Relaxed surfaces of YInO3 (P63cm)

Miller indices refer to the conventional cell with roughly a = 6.3 Å, c = 12.2 Å. A slab's termination, or an adsorbate's site, needn't be the most stable one. Unless it was free, the lattice is the bulk crystal's, which may come from another functional.

A (21-30) slab (30 In, 90 O and 30 Y atoms), relaxed in r2SCAN with the first 61 atoms held:
150
Lattice="12.2703 0 0 0 16.6378 0 0 0 26.5069" pbc="T T F"
Y 0.375 4.754 11.25
O 2.91 4.754 11.25
Y 6.51 4.754 11.25
O 9.045 4.754 11.25
O 5.333 15.674 11.19
In 3.254 15.845 11.25
In 9.389 10.299 11.25
O 1.154 16.008 11.306
O 11.468 10.162 11.369
O 11.468 6.7 11.758
O 1.154 12.248 11.767
O 3.646 1.188 11.936
Y 6.073 1.188 11.936
O 9.781 1.188 11.936
Y 12.208 1.188 11.936
In 9.389 6.734 11.936
In 3.254 12.28 11.937
O 7.289 6.767 12.105
O 5.333 12.315 12.115
O 5.333 8.852 12.503
O 7.289 3.006 12.566
In 9.389 3.169 12.622
In 3.254 8.715 12.622
Y 0.375 14.261 12.622
O 2.91 14.261 12.622
Y 6.51 14.261 12.622
O 9.045 14.261 12.622
O 11.468 3.341 12.682
O 1.154 8.585 12.735
O 5.333 4.978 13.249
O 7.289 16.372 13.195
In 3.254 5.149 13.308
Y 0.375 10.696 13.308
O 2.91 10.696 13.308
Y 6.51 10.696 13.308
O 9.045 10.696 13.308
In 9.389 16.241 13.309
O 1.154 5.313 13.365
O 11.468 16.104 13.427
O 1.154 1.552 13.825
O 11.468 12.642 13.816
In 3.254 1.585 13.995
O 3.646 7.13 13.994
Y 6.073 7.13 13.994
O 9.781 7.13 13.994
Y 12.208 7.13 13.994
In 9.389 12.676 13.994
O 5.333 1.619 14.173
O 7.289 12.709 14.164
O 7.289 8.948 14.624
O 5.333 14.794 14.562
Y 0.375 3.565 14.681
O 2.91 3.565 14.681
Y 6.51 3.565 14.681
O 9.045 3.565 14.681
In 9.389 9.112 14.681
O 11.468 9.283 14.74
In 3.254 14.657 14.68
O 1.154 14.527 14.794
O 7.289 5.676 15.254
O 5.333 10.92 15.307
O 1.237 0.389 7.697
In 3.284 0.6 7.939
O 5.318 0.535 7.997
O 8.924 2.165 8.474
O 2.783 2.537 8.54
O 5.258 13.624 8.469
O 1.215 13.371 8.588
In 3.238 13.532 8.57
Y 0.464 2.284 8.692
Y 6.635 2.297 8.702
O 7.366 4.356 9.11
In 9.389 4.064 9.241
O 5.23 9.781 9.241
O 1.163 10.06 9.236
O 8.848 15.39 9.198
Y 0.52 15.464 9.24
O 2.944 15.529 9.214
O 11.412 3.991 9.285
In 3.201 9.944 9.275
Y 6.474 15.399 9.272
O 11.531 0.707 9.687
In 9.403 0.647 9.808
O 1.245 6.366 9.789
O 3.594 11.93 9.916
Y 12.223 11.898 9.935
In 3.273 6.388 9.972
Y 5.958 11.893 9.977
O 9.92 11.886 9.954
O 7.236 0.776 10.102
O 5.261 6.467 10.164
O 5.37 2.891 10.44
In 3.282 2.808 10.541
O 7.225 13.642 10.515
In 9.384 13.82 10.469
Y 0.452 8.316 10.644
O 2.867 8.376 10.62
Y 6.515 8.363 10.633
O 11.525 14.093 10.566
O 1.153 2.628 10.73
O 8.898 8.347 10.663
O 7.235 10.501 11.137
O 8.971 0.056 15.339
In 9.407 5.528 15.305
O 2.874 0.01 15.373
O 1.086 11.329 15.41
Y 0.396 16.602 15.42
Y 6.459 16.612 15.433
O 11.479 5.408 15.476
In 3.224 11.142 15.472
O 11.464 1.94 15.841
O 1.047 7.52 15.867
O 9.735 13.042 16.001
O 3.75 13.091 16.006
Y 6.075 13.056 15.992
Y 12.089 13.07 15.952
In 9.356 1.966 16.076
O 7.24 2.066 16.244
In 3.205 7.593 16.151
O 5.348 7.577 16.291
O 5.351 4.223 16.609
In 9.332 15.048 16.614
O 11.344 15.171 16.649
Y 0.347 9.541 16.662
O 2.709 9.537 16.717
Y 6.598 9.48 16.667
O 9.042 9.475 16.692
O 7.335 14.83 16.664
O 1.072 3.827 16.831
In 3.202 4.122 16.794
O 5.23 0.451 17.32
In 9.342 11.464 17.342
O 7.308 11.567 17.331
In 3.214 0.716 17.379
Y 0.319 5.944 17.363
O 9.059 5.878 17.353
O 2.68 6.015 17.423
Y 6.653 5.98 17.35
O 11.37 11.355 17.439
O 1.192 0.719 17.553
Y 12.107 2.427 17.904
Y 5.938 2.539 17.923
O 11.45 7.9 17.945
In 9.444 7.866 18.019
O 9.829 2.232 18.085
O 3.697 2.615 18.137
O 7.409 7.937 18.221
In 9.359 4.185 18.644
O 7.304 4.167 18.735
O 11.386 4.49 18.741
